Relaxed surfaces of Ti6O7 (P3121)

Miller indices refer to the conventional cell with roughly a = 5.8 Å, c = 14.5 Å. A slab's termination, or an adsorbate's site, needn't be the most stable one. Unless it was free, the lattice is the bulk crystal's, which may come from another functional.

A (11-24) slab (105 O and 90 Ti atoms), relaxed in r2SCAN with the first 78 atoms held:
195
Lattice="9.9656 0 0 0 18.4782 0 0 0 26.314" pbc="T T F"
O 2.478 2.322 11.025
O 7.488 2.311 11.016
Ti 2.455 6.882 11.127
O 2.512 11.493 11.096
O 7.454 11.496 11.099
Ti 7.511 16.084 11.097
Ti 6.653 0.503 11.389
O 1.547 5.1 11.393
O 6.602 5.057 11.443
Ti 1.596 9.657 11.433
Ti 6.576 9.635 11.474
O 1.731 14.273 11.476
O 6.704 14.292 11.464
Ti 5.81 3.158 11.72
Ti 0.859 3.239 11.759
O 5.834 17.1 11.79
O 5.766 7.819 11.858
Ti 5.845 12.533 11.906
O 0.759 17.054 11.852
O 0 1.432 12.132
O 4.983 10.672 12.131
Ti 0.035 15.143 12.139
Ti 4.906 5.993 12.231
Ti 5.06 15.208 12.211
Ti 9.93 6.078 12.277
O 0 10.539 12.298
O 9.114 4.187 12.543
Ti 9.103 8.682 12.518
Ti 4.123 18.077 12.539
O 4.223 4.138 12.602
O 9.182 13.37 12.599
Ti 9.138 18.133 12.609
Ti 3.312 2.364 12.87
O 3.363 16.185 12.946
O 8.419 16.224 12.893
O 3.261 6.926 12.956
O 8.235 6.919 12.977
Ti 3.389 11.545 12.994
Ti 8.37 11.58 12.963
O 2.505 0.519 13.267
O 7.461 0.531 13.276
O 2.471 9.705 13.35
O 7.495 9.701 13.347
Ti 2.528 14.293 13.348
Ti 7.438 5.09 13.377
O 6.529 3.308 13.644
Ti 1.67 17.19 13.64
O 1.619 3.266 13.694
Ti 1.593 7.844 13.725
Ti 6.578 7.866 13.684
O 1.722 12.5 13.715
O 6.714 12.481 13.727
Ti 0.827 1.366 13.971
Ti 5.842 1.447 14.01
O 0.852 15.308 14.041
O 0.783 6.027 14.109
O 5.742 15.262 14.103
Ti 0.863 10.741 14.157
O 0 8.881 14.381
Ti 5.018 13.352 14.39
O 4.983 18.119 14.383
Ti 9.889 4.201 14.482
Ti 4.948 4.287 14.528
O 4.983 8.747 14.549
Ti 0.077 13.416 14.462
O 4.131 2.396 14.794
Ti 4.12 6.89 14.769
O 4.2 11.578 14.85
Ti 9.106 16.285 14.79
O 9.206 2.346 14.853
Ti 4.155 16.341 14.86
Ti 8.295 0.573 15.121
O 3.436 14.433 15.144
O 3.252 5.128 15.228
O 8.244 5.135 15.207
Ti 3.387 9.788 15.214
Ti 8.372 9.753 15.245
O 8.346 14.394 15.197
O 0.52 2.049 7.454
O 9.92 4.767 7.734
O 9.832 14.18 7.744
Ti 4.577 9.499 7.836
Ti 9.506 0.452 7.903
Ti 8.875 3.286 7.98
Ti 9.796 9.747 8.029
O 9.145 17.05 8.042
O 4.035 7.716 8.063
O 9.029 8.024 8.08
Ti 9.201 12.487 8.102
O 3.333 1.307 8.368
O 8.11 1.512 8.37
Ti 3.991 3.219 8.353
O 3.246 10.61 8.423
O 8.212 10.641 8.367
Ti 8.378 15.345 8.51
Ti 3.28 6.075 8.581
O 2.421 4.154 8.714
O 7.404 4.214 8.776
O 7.551 13.265 8.823
O 2.541 13.35 8.762
Ti 3.235 15.199 8.771
Ti 7.367 8.74 8.903
Ti 2.632 18.072 9.03
Ti 1.621 2.259 9.112
O 6.509 6.988 9.147
O 1.705 16.203 9.124
Ti 1.759 11.587 9.154
O 6.721 16.061 9.158
O 1.563 6.818 9.25
Ti 6.613 11.469 9.25
Ti 0.698 4.999 9.372
O 0.85 0.338 9.468
Ti 5.999 5.217 9.468
O 0.839 9.677 9.584
Ti 0.879 14.356 9.587
O 5.715 0.326 9.668
Ti 5.24 16.98 9.787
O 5.003 3.274 9.893
Ti 9.879 7.774 9.941
O 0.027 12.492 9.855
Ti 4.887 7.876 9.994
O 4.988 12.357 10.024
Ti 0.003 16.937 9.954
Ti 4.167 1.434 10.296
Ti 9.068 1.357 10.278
O 4.136 5.961 10.309
Ti 4.155 10.476 10.251
O 4.244 15.216 10.345
O 9.173 5.948 10.363
Ti 8.321 4.122 10.618
O 3.226 8.729 10.741
O 8.238 8.746 10.679
Ti 3.37 13.375 10.713
Ti 8.365 13.37 10.742
O 3.452 18.005 10.671
O 8.331 17.986 10.706
O 7.507 17.197 15.506
Ti 2.424 3.323 15.62
O 2.479 7.905 15.597
O 7.427 7.934 15.644
Ti 7.481 12.482 15.579
O 2.478 17.183 15.555
O 1.577 1.48 15.878
O 6.59 1.491 15.927
Ti 1.609 6.037 15.923
Ti 6.624 15.411 15.896
Ti 6.6 6.072 15.99
O 1.709 10.691 15.958
O 6.666 10.727 16.03
O 5.758 4.195 16.342
O 5.845 13.515 16.319
Ti 0.857 18.12 16.308
Ti 5.846 18.052 16.255
O 0.761 13.45 16.354
Ti 5.804 8.983 16.528
Ti 4.988 11.679 16.589
O 4.973 7.071 16.675
Ti 0.009 11.562 16.743
O 9.916 16.242 16.66
Ti 4.726 2.261 16.783
O 9.962 6.943 16.84
Ti 0.089 2.407 16.882
O 9.176 0.602 17.002
Ti 4.131 14.465 16.972
O 4.222 0.49 17.11
Ti 9.115 5.094 17.076
O 9.166 9.71 17.113
Ti 8.978 14.441 17.187
Ti 3.351 7.965 17.344
O 8.424 12.634 17.343
Ti 3.387 17.211 17.332
O 8.329 3.229 17.527
O 3.363 3.326 17.471
Ti 7.456 1.351 17.65
Ti 8.183 7.853 17.571
Ti 2.543 10.694 17.695
O 3.495 12.548 17.656
O 2.543 15.25 17.838
O 7.454 15.329 17.832
Ti 6.767 4.181 17.883
O 7.462 6.038 17.93
O 2.47 6.189 17.863
Ti 1.657 13.352 17.991
O 6.716 8.766 18.143
Ti 1.84 4.234 18.187
Ti 0.974 16.135 18.22
O 1.689 17.877 18.162
O 6.681 18.206 18.184
O 1.893 8.857 18.425
Ti 6.109 16.438 18.369
O 0.886 2.71 18.478
Ti 0.799 7.007 18.577
Ti 0.231 9.782 18.669
O 0.944 11.664 18.665
O 0.21 5.33 18.924

A (11-24) slab (105 O and 90 Ti atoms), relaxed in r2SCAN with the first 71 atoms held:
195
Lattice="9.9656 0 0 0 18.4782 0 0 0 26.0357" pbc="T T F"
O 9.114 4.187 11.128
Ti 9.103 8.682 11.103
Ti 4.123 18.077 11.123
O 4.223 4.138 11.187
O 9.182 13.37 11.184
Ti 9.138 18.133 11.194
Ti 3.312 2.364 11.455
O 3.261 6.926 11.541
Ti 8.37 11.58 11.548
O 3.363 16.185 11.531
O 8.419 16.224 11.478
O 8.235 6.919 11.561
Ti 3.389 11.545 11.579
O 2.505 0.519 11.852
O 7.461 0.531 11.861
O 2.471 9.705 11.935
O 7.495 9.701 11.932
Ti 2.528 14.293 11.933
Ti 7.438 5.09 11.962
O 6.529 3.308 12.229
Ti 1.67 17.19 12.225
O 1.619 3.266 12.278
Ti 1.593 7.844 12.31
Ti 6.578 7.866 12.269
O 1.722 12.5 12.3
O 6.714 12.481 12.312
Ti 0.827 1.366 12.556
Ti 5.842 1.447 12.595
O 0.852 15.308 12.626
O 0.783 6.027 12.693
Ti 0.863 10.741 12.742
O 5.742 15.262 12.687
O 0 8.881 12.966
Ti 0.077 13.416 13.047
Ti 5.018 13.352 12.974
O 4.983 18.119 12.967
Ti 9.889 4.201 13.066
Ti 4.948 4.287 13.113
O 4.983 8.747 13.134
O 9.206 2.346 13.438
O 4.131 2.396 13.379
Ti 4.12 6.89 13.354
O 4.2 11.578 13.435
Ti 4.155 16.341 13.444
Ti 9.106 16.285 13.374
Ti 8.295 0.573 13.706
O 3.436 14.433 13.729
O 3.252 5.128 13.812
O 8.244 5.135 13.791
Ti 3.387 9.788 13.799
Ti 8.372 9.753 13.83
O 8.346 14.394 13.782
O 2.478 17.217 14.112
O 7.488 17.206 14.103
Ti 2.455 3.299 14.213
O 2.512 7.91 14.183
O 7.454 7.913 14.186
Ti 7.511 12.501 14.184
O 1.547 1.517 14.479
O 6.602 1.474 14.529
Ti 1.596 6.074 14.52
Ti 6.653 15.399 14.475
Ti 6.576 6.052 14.561
O 1.731 10.69 14.563
O 6.704 10.708 14.551
Ti 0.859 18.134 14.846
Ti 5.81 18.053 14.807
O 5.766 4.236 14.944
O 0.759 13.47 14.938
O 5.834 13.516 14.877
Ti 5.845 8.95 14.993
O 1.642 3.708 7.015
O 0.789 15.989 7.427
O 6.243 6.777 7.543
Ti 7.345 8.32 7.647
O 2.154 13.018 7.593
O 1.451 6.761 7.845
O 0.58 0.59 7.867
Ti 1.708 2.121 7.91
Ti 6.318 11.045 7.913
O 6.664 16.218 7.979
Ti 0.776 4.908 8.105
O 5.767 0.356 8.186
O 0.755 9.7 8.153
Ti 1.12 11.551 8.242
Ti 5.54 5.077 8.309
O 9.61 12.672 8.266
Ti 0.769 14.363 8.267
O 5.006 3.28 8.391
Ti 0.038 7.865 8.474
O 4.857 12.251 8.516
Ti 5.058 16.904 8.528
Ti 0.228 17.248 8.615
Ti 4.961 7.873 8.672
Ti 4.33 1.461 8.761
O 9.14 5.919 8.839
O 4.166 15.206 8.859
Ti 9.2 1.534 8.971
O 4.05 6.034 8.952
Ti 4.118 10.425 9.026
Ti 3.379 13.521 9.138
O 3.216 8.699 9.18
O 8.437 18.06 9.218
O 8.249 8.662 9.269
O 3.617 18.115 9.266
Ti 8.309 4.18 9.362
O 7.484 2.362 9.501
Ti 8.306 13.366 9.521
O 2.563 2.305 9.6
Ti 2.368 6.882 9.629
O 7.374 11.484 9.557
Ti 7.592 16.113 9.588
O 2.4 11.464 9.701
Ti 6.708 0.524 9.91
O 1.525 5.08 9.932
O 6.561 5.097 10.023
O 1.718 14.318 9.996
O 6.665 14.304 9.994
Ti 1.554 9.555 10.056
Ti 6.551 9.607 10.052
Ti 5.786 3.137 10.303
Ti 0.872 3.234 10.331
O 5.861 17.121 10.326
O 0.845 17.109 10.4
O 5.736 7.8 10.454
Ti 5.78 12.536 10.451
O 0.019 1.434 10.742
Ti 0.03 15.187 10.688
Ti 4.866 5.989 10.833
Ti 9.912 6.086 10.841
O 9.951 10.552 10.847
O 4.967 10.665 10.775
Ti 5.052 15.219 10.768
Ti 0.046 11.581 15.228
O 0.022 16.317 15.183
O 0.007 6.951 15.343
O 4.984 7.09 15.267
Ti 5.093 11.625 15.28
Ti 4.927 2.359 15.387
Ti 9.953 2.471 15.372
Ti 9.157 5.094 15.645
Ti 4.146 14.474 15.636
O 4.19 0.526 15.714
O 9.134 0.547 15.652
O 9.159 9.796 15.653
Ti 9.171 14.554 15.719
Ti 3.422 8.126 16.047
O 8.337 12.638 15.995
Ti 3.319 17.219 15.997
O 3.281 3.323 16.105
O 8.292 3.323 16.135
Ti 8.357 7.988 16.083
O 3.357 12.569 16.064
O 2.542 6.19 16.398
O 2.511 15.396 16.381
O 7.48 15.454 16.377
Ti 7.503 1.466 16.516
Ti 2.446 10.752 16.489
Ti 6.644 4.252 16.585
O 7.561 6.11 16.555
O 1.646 18.112 16.739
O 6.636 8.939 16.845
Ti 1.664 13.594 16.785
O 6.513 18.177 16.818
Ti 1.61 4.134 16.95
O 1.704 8.951 16.947
Ti 0.828 16.279 16.923
Ti 0.807 7.216 17.106
O 5.577 11.569 17.132
Ti 5.713 16.181 17.144
O 0.847 2.413 17.235
O 0.773 11.735 17.218
Ti 9.918 9.799 17.43
Ti 4.925 0.554 17.541
Ti 0.008 0.684 17.456
O 5.05 14.437 17.519
O 0.122 5.35 17.582
Ti 4.846 9.751 17.681
Ti 8.97 12.449 17.725
Ti 4.246 3.297 17.83
O 5.34 4.982 17.814
Ti 3.848 6.08 17.826
O 4.231 17.253 17.773
Ti 4.153 12.79 17.882
O 4.156 7.936 17.976
Ti 8.404 15.637 18.024
O 8.376 1.307 18.135
O 9.545 17.133 18.139
Ti 8.619 6.524 18.213
O 3.427 10.875 18.219
O 2.559 13.499 18.413
O 2.842 4.63 18.501
Ti 7.514 9.195 18.478
O 8.566 10.76 18.604
O 4.401 1.77 18.808
